Relaxed crystal structures

LaBiRuO5 (P4/nmm), relaxed in r2SCAN+rVV10:
{"group": "P4/nmm", "origin": 2, "cell": {"a": 5.626, "c": 8.746}, "sites": [["La", "2a", 0.75, 0.25, 0], ["Bi", "2c", 0.25, 0.25, 0.2941], ["Ru", "2c", 0.25, 0.25, 0.7676], ["O", "2c", 0.25, 0.25, 0.5653], ["O", "8j", 0.0029, 0.0029, 0.8286]]}

LaBiRuO5 (P21/c), relaxed in r2SCAN+rVV10:
{"group": "P2_1/c", "cell": {"a": 9.108, "b": 5.67, "c": 8.022, "beta": 100.07}, "sites": [["La", "4e", 0.338, 0.7516, 0.9661], ["Bi", "4e", 0.0318, 0.2438, 0.886], ["Ru", "4e", 0.3461, 0.2479, 0.2088], ["O", "4e", 0.4701, 0.5438, 0.2123], ["O", "4e", 0.1751, 0.4571, 0.1144], ["O", "4e", 0.2314, -0.0327, 0.2176], ["O", "4e", 0.3611, 0.3173, 0.4657], ["O", "4e", 0.0797, 0.8559, 0.9051]]}

LaBiRuO5 (Imm2), relaxed in r2SCAN+rVV10:
{"group": "Imm2", "cell": {"a": 3.831, "b": 5.592, "c": 10.424}, "sites": [["La", "2a", 0, 0, 0], ["Bi", "2a", 0, 0, 0.3431], ["Ru", "2a", 0, 0, 0.6686], ["O", "2b", 0, 0.5, 0.1668], ["O", "4d", 0, 0.2319, 0.5187], ["O", "4d", 0, 0.2422, 0.8154]]}

LaBiPtO5 (Cc), no spin, relaxed in r2SCAN+rVV10:
{"group": "Cc", "cell": {"a": 11.217, "b": 5.563, "c": 7.749, "beta": 110.5}, "sites": [["La", "4a", 0.333, 0.9742, 0.167], ["Bi", "4a", 0.6723, 0.0008, 0.8374], ["Pt", "4a", -0.0025, -0.0001, -0.0014], ["O", "4a", -0.0084, 0.1228, 0.2458], ["O", "4a", 0.1413, 0.2337, 1.0458], ["O", "4a", 0.8521, 0.2334, 0.9027], ["O", "4a", 0.851, 0.7691, -0.0501], ["O", "4a", 0.1419, 0.758, 0.0935]]}

LaBiRuO5 (C2/m), relaxed in r2SCAN+rVV10:
{"group": "C2/m", "cell": {"a": 18.329, "b": 3.772, "c": 6.843, "beta": 109.96}, "sites": [["La", "4i", 0.2399, 0, 0.7491], ["Bi", "4i", 0.0692, 0.5, 0.4142], ["Ru", "4i", 0.076, 0, 0.9281], ["O", "4i", 0.0754, 0.5, 0.9293], ["O", "4i", 0.0469, 0, 0.1932], ["O", "4i", 0.1948, 0, 0.0566], ["O", "4i", 0.0962, 0, 0.648], ["O", "4i", 0.1883, 0.5, 0.4917]]}

LaBiRuO5 (P21/c), relaxed in r2SCAN+rVV10:
{"group": "P2_1/c", "cell": {"a": 9.334, "b": 5.869, "c": 7.707, "beta": 100.7}, "sites": [["Bi", "4e", 0.3019, 0.7266, 0.9694], ["La", "4e", 0.0714, 0.2299, 0.8809], ["Ru", "4e", 0.3653, 0.2478, 0.2149], ["O", "4e", 0.4865, 0.5185, 0.1969], ["O", "4e", 0.1961, 0.4685, 0.1251], ["O", "4e", 0.2215, 0.9941, 0.229], ["O", "4e", 0.3468, 0.3403, 0.4603], ["O", "4e", 0.0717, 0.8226, 0.8986]]}

LaBiRuO5 (Pnma), relaxed in r2SCAN+rVV10:
{"group": "Pnma", "cell": {"a": 10.767, "b": 4.018, "c": 11.395}, "sites": [["Bi", "4c", 0.084, 0.25, 0.2329], ["La", "4c", 0.1393, 0.25, 0.5714], ["Ru", "4c", 0.2022, 0.25, 0.8739], ["O", "4c", 0.4993, 0.25, 0.0969], ["O", "4c", 0.2348, 0.25, 0.0354], ["O", "4c", 0.3051, 0.25, 0.7341], ["O", "4c", 0.5611, 0.25, 0.724], ["O", "4c", 0.2631, 0.25, 0.3671]]}

LaBiRuO5 (P2/m), relaxed in r2SCAN+rVV10:
{"group": "P2/m", "cell": {"a": 8.561, "b": 3.779, "c": 6.855, "beta": 88.79}, "sites": [["La", "1g", 0.5, 0, 0.5], ["La", "1e", 0.5, 0.5, 0], ["Bi", "2n", 0.1408, 0.5, 0.3524], ["Ru", "2m", 0.1494, 0, 0.8464], ["O", "2n", 0.1483, 0.5, 0.8488], ["O", "2m", 0.1011, 0, 0.1429], ["O", "2m", 0.385, 0, 0.8442], ["O", "2m", 0.192, 0, 0.5477], ["O", "2n", 0.3843, 0.5, 0.3237]]}

LaBiRuO5 (Pbcn), relaxed in r2SCAN+rVV10:
{"group": "Pbcn", "cell": {"a": 5.902, "b": 7.682, "c": 18.348}, "sites": [["Bi", "8d", 0.7182, 0.8884, 0.1512], ["La", "8d", 0.2238, 0.8672, 0.0364], ["Ru", "8d", 0.2461, 0.1289, 0.1829], ["O", "4c", 0, 0.1854, 0.25], ["O", "4c", 0, 0.576, 0.25], ["O", "8d", 0.4731, 0.0777, 0.1013], ["O", "8d", 1.0055, 0.1777, 0.1069], ["O", "8d", 0.3428, 0.3782, 0.174], ["O", "8d", 0.8175, 0.8785, 0.0363]]}

LaBiRuO5 (P-1), relaxed in r2SCAN+rVV10:
{"group": "P-1", "cell": {"a": 9.322, "b": 3.778, "c": 6.854, "alpha": 90.43, "beta": 109.51, "gamma": 100.93}, "sites": [["La", "2i", 0.4804, 0.2451, 0.7492], ["Bi", "2i", 0.138, 0.6073, 0.4147], ["Ru", "2i", 0.1523, 0.0713, 0.9288], ["O", "2i", 0.1512, 0.5718, 0.9301], ["O", "2i", 0.0937, 0.05, 0.193], ["O", "2i", 0.39, 0.1913, 0.0569], ["O", "2i", 0.1928, 0.0946, 0.6493], ["O", "2i", 0.3765, 0.6946, 0.492]]}

LaBiRuO5 (P-1), relaxed in r2SCAN+rVV10:
{"group": "P-1", "cell": {"a": 6.58, "b": 7.674, "c": 8.828, "alpha": 102.64, "beta": 86.97, "gamma": 90.21}, "sites": [["La", "2i", 0.2495, 0.3651, 0.4518], ["La", "2i", 0.253, 0.8583, 0.4314], ["Bi", "2i", 0.3163, 0.2096, 0.8368], ["Bi", "2i", 0.4079, 0.7185, 0.8503], ["Ru", "2i", 0.1186, 0.0401, 0.1536], ["Ru", "2i", 0.1219, 0.5375, 0.1505], ["O", "2i", 0.0357, 0.578, 0.3674], ["O", "2i", 0.0342, 0.7939, 0.1745], ["O", "2i", 0.0316, 0.1074, 0.3706], ["O", "2i", 0.2102, 0.2886, 0.1519], ["O", "2i", 0.1719, 0.5062, 0.9198], ["O", "2i", 0.173, 0.9553, 0.9211], ["O", "2i", 0.3541, 0.1436, 0.5915], ["O", "2i", 0.404, 0.586, 0.2159], ["O", "2i", 0.4031, 0.0224, 0.2113], ["O", "2i", 0.3721, 0.6566, 0.6094]]}

LaBiRuO5 (P-1), no spin, relaxed in r2SCAN+rVV10:
{"group": "P-1", "cell": {"a": 6.738, "b": 7.418, "c": 8.958, "alpha": 101.93, "beta": 84.98, "gamma": 90.1}, "sites": [["La", "2i", 0.2476, 0.3632, 0.447], ["La", "2i", 0.2473, 0.8608, 0.4441], ["Bi", "2i", 0.366, 0.2102, 0.8362], ["Bi", "2i", 0.3789, 0.714, 0.8489], ["Ru", "2i", 0.1174, 0.0364, 0.1503], ["Ru", "2i", 0.1168, 0.5388, 0.1502], ["O", "2i", 0.0397, 0.5885, 0.3754], ["O", "2i", 0.0926, 0.7888, 0.1548], ["O", "2i", 0.0421, 0.0997, 0.3762], ["O", "2i", 0.1505, 0.2862, 0.1444], ["O", "2i", 0.1675, 0.4998, 0.9093], ["O", "2i", 0.1672, 0.9553, 0.909], ["O", "2i", 0.3578, 0.1509, 0.6006], ["O", "2i", 0.4012, 0.5815, 0.2213], ["O", "2i", 0.4025, 0.0284, 0.219], ["O", "2i", 0.3638, 0.6534, 0.6138]]}

LaBiRuO5 (P-1), no spin, relaxed in r2SCAN+rVV10:
{"group": "P-1", "cell": {"a": 6.509, "b": 7.672, "c": 8.72, "alpha": 102.78, "beta": 89.88, "gamma": 90.17}, "sites": [["La", "2i", 0.2362, 0.3625, 0.4432], ["La", "2i", 0.2411, 0.8573, 0.4282], ["Bi", "2i", 0.3372, 0.2076, 0.83], ["Bi", "2i", 0.4228, 0.7149, 0.8445], ["Ru", "2i", 0.099, 0.0326, 0.1328], ["Ru", "2i", 0.1002, 0.5342, 0.1313], ["O", "2i", 0.0246, 0.5791, 0.3595], ["O", "2i", 0.0282, 0.7909, 0.163], ["O", "2i", 0.0233, 0.1018, 0.361], ["O", "2i", 0.1773, 0.2828, 0.1299], ["O", "2i", 0.1997, 0.5054, 0.9077], ["O", "2i", 0.2004, 0.9499, 0.9086], ["O", "2i", 0.3599, 0.1443, 0.5866], ["O", "2i", 0.3845, 0.5839, 0.2113], ["O", "2i", 0.3846, 0.0222, 0.209], ["O", "2i", 0.3786, 0.6532, 0.6037]]}
